Relaxed surfaces of Sr2MnTiO6 (Fm-3m)

Miller indices refer to the conventional cell with roughly a = 7.7 Å. A slab's termination, or an adsorbate's site, needn't be the most stable one. Unless it was free, the lattice is the bulk crystal's, which may come from another functional.

A (211) slab (8 Mn, 48 O, 16 Sr and 8 Ti atoms), relaxed in r2SCAN+rVV10:
80
Lattice="5.4243 0 0 0 13.2867 0 0 0 27.9499" pbc="T T F"
O 0.066 12.059 7.334
O 0.069 5.446 7.372
Sr 0.067 0.95 8.43
Sr 0.067 7.647 8.513
O 2.779 0.839 8.593
Mn 0.068 4.347 8.603
O 2.779 7.548 8.642
Ti 0.068 10.978 8.666
O 1.393 3.249 9.121
O 4.168 3.246 9.123
O 1.467 9.883 9.134
O 4.093 9.882 9.135
Ti 2.78 2.062 9.865
Mn 2.78 8.752 9.929
O 0.067 5.559 9.964
Sr 2.779 5.497 10.103
O 0.067 12.199 10.051
Sr 2.78 12.135 10.159
O 1.386 1.094 10.872
O 4.17 1.092 10.873
O 1.424 7.786 10.853
O 4.133 7.785 10.854
Sr 0.067 3.271 11.636
O 2.78 3.36 11.624
O 2.779 9.989 11.59
Mn 0.067 0.027 11.665
Ti 0.067 6.681 11.673
Sr 0.067 9.923 11.7
O 1.441 5.512 12.381
O 4.117 5.512 12.381
O 1.401 12.191 12.391
O 4.159 12.19 12.392
Mn 2.779 4.405 13.126
O 0.067 1.076 13.175
Sr 2.779 1.122 13.162
O 0.067 7.738 13.24
Sr 2.779 7.76 13.185
Ti 2.779 11.04 13.159
O 1.442 3.343 13.954
O 4.116 3.343 13.954
O 1.404 9.944 13.996
O 4.154 9.944 13.997
O 2.779 5.549 14.711
Ti 0.067 2.247 14.792
Sr 0.067 5.527 14.766
Mn 0.067 8.882 14.825
Sr 0.067 12.165 14.789
O 2.779 12.212 14.776
O 1.446 1.096 15.56
O 4.113 1.096 15.56
O 1.405 7.776 15.57
O 4.153 7.775 15.57
Sr 2.779 3.364 16.251
Ti 2.779 6.606 16.279
O 0.068 9.927 16.327
Sr 2.779 10.017 16.315
Mn 2.779 13.26 16.287
O 0.067 3.298 16.361
O 1.421 5.502 17.097
O 4.137 5.501 17.098
O 1.459 12.194 17.079
O 4.099 12.194 17.079
Sr 0.067 1.152 17.792
Sr 0.067 7.79 17.848
O 2.78 1.088 17.9
Mn 0.067 4.535 18.022
O 2.779 7.728 17.987
Ti 0.068 11.225 18.086
O 1.38 3.405 18.816
O 4.179 3.404 18.817
O 1.455 10.04 18.829
O 4.105 10.039 18.829
Ti 2.779 2.309 19.285
O 0.067 5.739 19.309
Mn 2.78 8.94 19.348
Sr 2.779 5.639 19.438
O 0.067 12.448 19.358
Sr 2.779 12.337 19.522
O 2.779 1.228 20.617
O 2.782 7.841 20.579

A (110) slab (4 Mn, 24 O, 8 Sr and 4 Ti atoms), relaxed in r2SCAN+rVV10:
40
Lattice="5.4243 0 0 0 7.6711 0 0 0 26.2885" pbc="T T F"
O 1.49 0 7.997
O 3.777 3.836 8.016
O 0.01 1.901 9.042
O 0.01 5.77 9.042
Mn 0.199 0 9.128
Sr 2.659 1.895 9.051
Ti 5.137 3.836 9.108
Sr 2.659 5.776 9.051
O 3.898 0 10.209
O 1.53 3.836 10.295
O 1.158 0 10.614
O 4.187 3.836 10.665
Ti 2.81 0 11.778
Sr 0.024 1.929 11.804
O 2.707 1.943 11.779
Mn 2.646 3.836 11.772
Sr 0.024 5.742 11.804
O 2.707 5.728 11.779
O 4.224 0 13.005
O 1.246 3.836 12.994
O 1.463 0 13.295
O 3.91 3.836 13.285
Mn 0.063 0 14.517
O 0.003 1.893 14.51
Sr 2.685 1.907 14.486
Ti 5.324 3.836 14.511
O 0.003 5.778 14.51
Sr 2.685 5.765 14.486
O 3.946 0 15.624
O 1.551 3.836 15.675
O 1.18 0 15.995
O 4.236 3.836 16.081
Ti 2.996 0 17.181
Sr 0.05 1.94 17.239
O 2.699 1.934 17.247
Mn 2.511 3.836 17.162
Sr 0.05 5.731 17.239
O 2.699 5.737 17.247
O 4.356 0 18.274
O 1.219 3.836 18.293

A (210) slab (6 Mn, 36 O, 12 Sr and 6 Ti atoms), relaxed in r2SCAN+rVV10:
60
Lattice="7.6711 0 0 3.8355 8.5765 0 0 0 25.7171" pbc="T T F"
O 7.101 7.606 7.173
Sr 2.028 1.062 7.806
O 4.851 6.01 7.805
O 9.596 6.496 8.319
Mn 7.897 7.072 8.516
O 3.698 2.673 8.593
O 7.846 2.693 8.652
Ti 3.706 6.884 8.714
O 0.259 0.055 9.22
Sr 5.785 4.176 9.221
O 7.556 8.562 9.506
Sr 9.568 4.247 9.552
O 7.531 5.917 9.932
O 5.814 1.702 10.245
Ti 3.929 1.809 10.157
Mn 7.721 1.772 10.178
O 1.904 1.74 10.4
O 3.842 6.097 10.353
O 3.897 3.515 11.126
O 7.638 3.382 11.181
Sr 5.794 7.773 11.19
Sr 9.56 7.806 11.249
O 9.597 5.178 11.919
O 7.642 0.757 11.979
Mn 3.837 5.132 12.034
Ti 7.633 5.107 12.038
O 5.722 5.195 12.022
O 3.891 0.888 12.098
O 7.702 6.92 12.741
Sr 1.944 2.558 12.866
Sr 5.723 2.587 12.861
O 3.8 6.802 12.987
O 3.776 4.258 13.629
Ti 0.034 0.038 13.689
Mn 3.831 0.014 13.693
O 7.696 4.388 13.748
O 5.781 8.527 13.705
O 9.577 8.544 13.808
O 7.7 1.763 14.546
Sr 5.709 5.948 14.538
Sr 9.613 5.916 14.478
O 3.77 1.631 14.601
O 5.763 3.406 15.327
O 7.661 7.625 15.374
O 1.853 3.444 15.482
Mn 7.617 3.373 15.548
Ti 3.738 3.336 15.57
O 3.972 7.805 15.796
Sr 5.771 0.898 16.176
O 3.946 5.16 16.221
Sr 1.882 0.969 16.509
O 7.408 5.091 16.505
Ti 7.797 6.837 17.013
O 3.969 2.472 17.134
O 7.493 2.454 17.076
Mn 3.606 6.65 17.211
O 9.578 7.226 17.408
Sr 5.639 4.084 17.921
O 6.65 7.709 17.922
O 4.401 6.115 18.555

A (100) slab (4 Mn, 24 O, 8 Sr and 4 Ti atoms), relaxed in r2SCAN+rVV10 with the first 20 atoms held:
40
Lattice="5.4243 0 0 0 5.4243 0 0 0 28.8526" pbc="T T F"
Ti 0 0 11.536
O 1.376 1.376 11.536
O 4.048 1.376 11.536
Mn 2.712 2.712 11.536
O 1.376 4.048 11.536
O 4.048 4.048 11.536
O 2.712 2.712 13.425
O 0 0 13.482
Sr 2.712 0 13.453
Sr 0 2.712 13.453
Mn 0 0 15.371
O 1.336 1.336 15.371
O 4.088 1.336 15.371
Ti 2.712 2.712 15.371
O 1.336 4.088 15.371
O 4.088 4.088 15.371
O 0 0 17.261
Sr 2.712 0 17.289
Sr 0 2.712 17.289
O 2.712 2.712 17.317
O 1.335 1.335 7.716
O 4.089 1.335 7.716
O 1.335 4.089 7.716
O 4.089 4.089 7.716
Mn 0 0 7.8
Ti 2.712 2.712 7.792
Sr 2.712 0 9.507
Sr 0 2.712 9.507
O 0 0 9.58
O 2.712 2.712 9.64
O 1.377 1.377 19.235
O 4.047 1.377 19.235
O 1.377 4.047 19.235
O 4.047 4.047 19.235
Ti 0 0 19.261
Mn 2.712 2.712 19.258
Sr 2.712 0 20.976
Sr 0 2.712 20.976
O 2.712 2.712 21.142
O 0 0 21.175

A (310) slab (10 Mn, 60 O, 20 Sr and 10 Ti atoms), relaxed in r2SCAN+rVV10:
100
Lattice="7.6711 0 0 0 12.1291 0 0 0 27.5826" pbc="T T F"
O 3.836 4.347 7.804
O 3.836 10.645 7.765
O 1.824 5.962 8.215
O 5.847 5.962 8.215
Mn 3.836 5.947 8.364
Sr 2.048 0.016 8.502
Sr 5.623 0.016 8.502
Ti 0 6.252 8.556
O 3.836 7.85 8.797
O 0 1.938 8.922
O 3.836 1.699 8.956
O 0 7.897 9.195
Ti 3.836 9.617 9.21
Sr 2.027 3.609 9.459
Sr 5.644 3.609 9.459
O 1.842 9.784 9.493
O 5.83 9.784 9.493
Mn 0 9.719 9.702
O 0 11.546 9.808
O 0 5.244 10.074
O 3.836 5.588 10.127
O 3.836 11.562 10.3
Mn 3.836 1.218 10.716
Ti 0 1.314 10.673
O 1.941 1.223 10.758
O 5.73 1.223 10.758
Sr 2.025 7.357 10.768
Sr 5.646 7.357 10.768
O 3.836 3.077 11.258
O 3.836 9.008 11.377
O 0 9.327 11.399
O 0 3.04 11.484
Ti 3.836 4.822 12.016
Mn 0 4.868 11.959
O 1.891 4.863 11.952
O 5.78 4.863 11.952
Sr 1.97 10.919 11.958
Sr 5.701 10.919 11.958
O 0 6.699 12.362
O 0 0.472 12.541
O 3.836 0.759 12.637
O 3.836 6.659 12.683
Sr 1.889 2.396 13.166
Sr 5.782 2.396 13.166
Ti 0 8.468 13.248
O 1.938 8.488 13.177
Mn 3.836 8.514 13.187
O 5.733 8.488 13.177
O 3.836 10.338 13.683
O 3.836 4.107 13.8
O 0 4.384 13.781
O 0 10.282 13.898
Ti 3.836 0.023 14.333
O 1.898 0.002 14.404
O 5.773 0.002 14.404
Sr 1.947 6.094 14.415
Sr 5.724 6.094 14.415
Mn 0 12.106 14.394
O 0 1.832 14.897
O 0 7.731 14.944
O 3.836 8.018 15.039
O 3.836 1.792 15.218
O 1.944 3.628 15.629
Mn 3.836 3.622 15.622
O 5.727 3.628 15.629
Ti 0 3.668 15.565
Sr 1.866 9.701 15.623
Sr 5.806 9.701 15.623
O 3.836 5.45 16.097
O 3.836 11.293 16.182
O 0 11.611 16.204
O 0 5.413 16.323
Sr 1.81 1.134 16.813
Sr 5.861 1.134 16.813
O 1.895 7.268 16.823
O 5.776 7.268 16.823
Ti 3.836 7.177 16.908
Mn 0 7.273 16.865
O 0 9.058 17.281
O 0 2.902 17.454
O 3.836 3.246 17.507
O 3.836 9.074 17.772
Mn 3.836 10.9 17.88
Sr 1.808 4.881 18.122
Sr 5.863 4.881 18.122
O 1.994 10.836 18.088
O 5.677 10.836 18.088
O 3.836 0.594 18.387
Ti 0 11.003 18.371
O 0 6.791 18.625
O 3.836 6.552 18.659
O 0 0.64 18.784
Ti 3.836 2.239 19.025
Sr 1.788 8.475 19.079
Sr 5.883 8.475 19.079
Mn 0 2.543 19.217
O 2.012 2.529 19.365
O 5.66 2.529 19.365
O 0 4.144 19.777
O 0 9.974 19.816
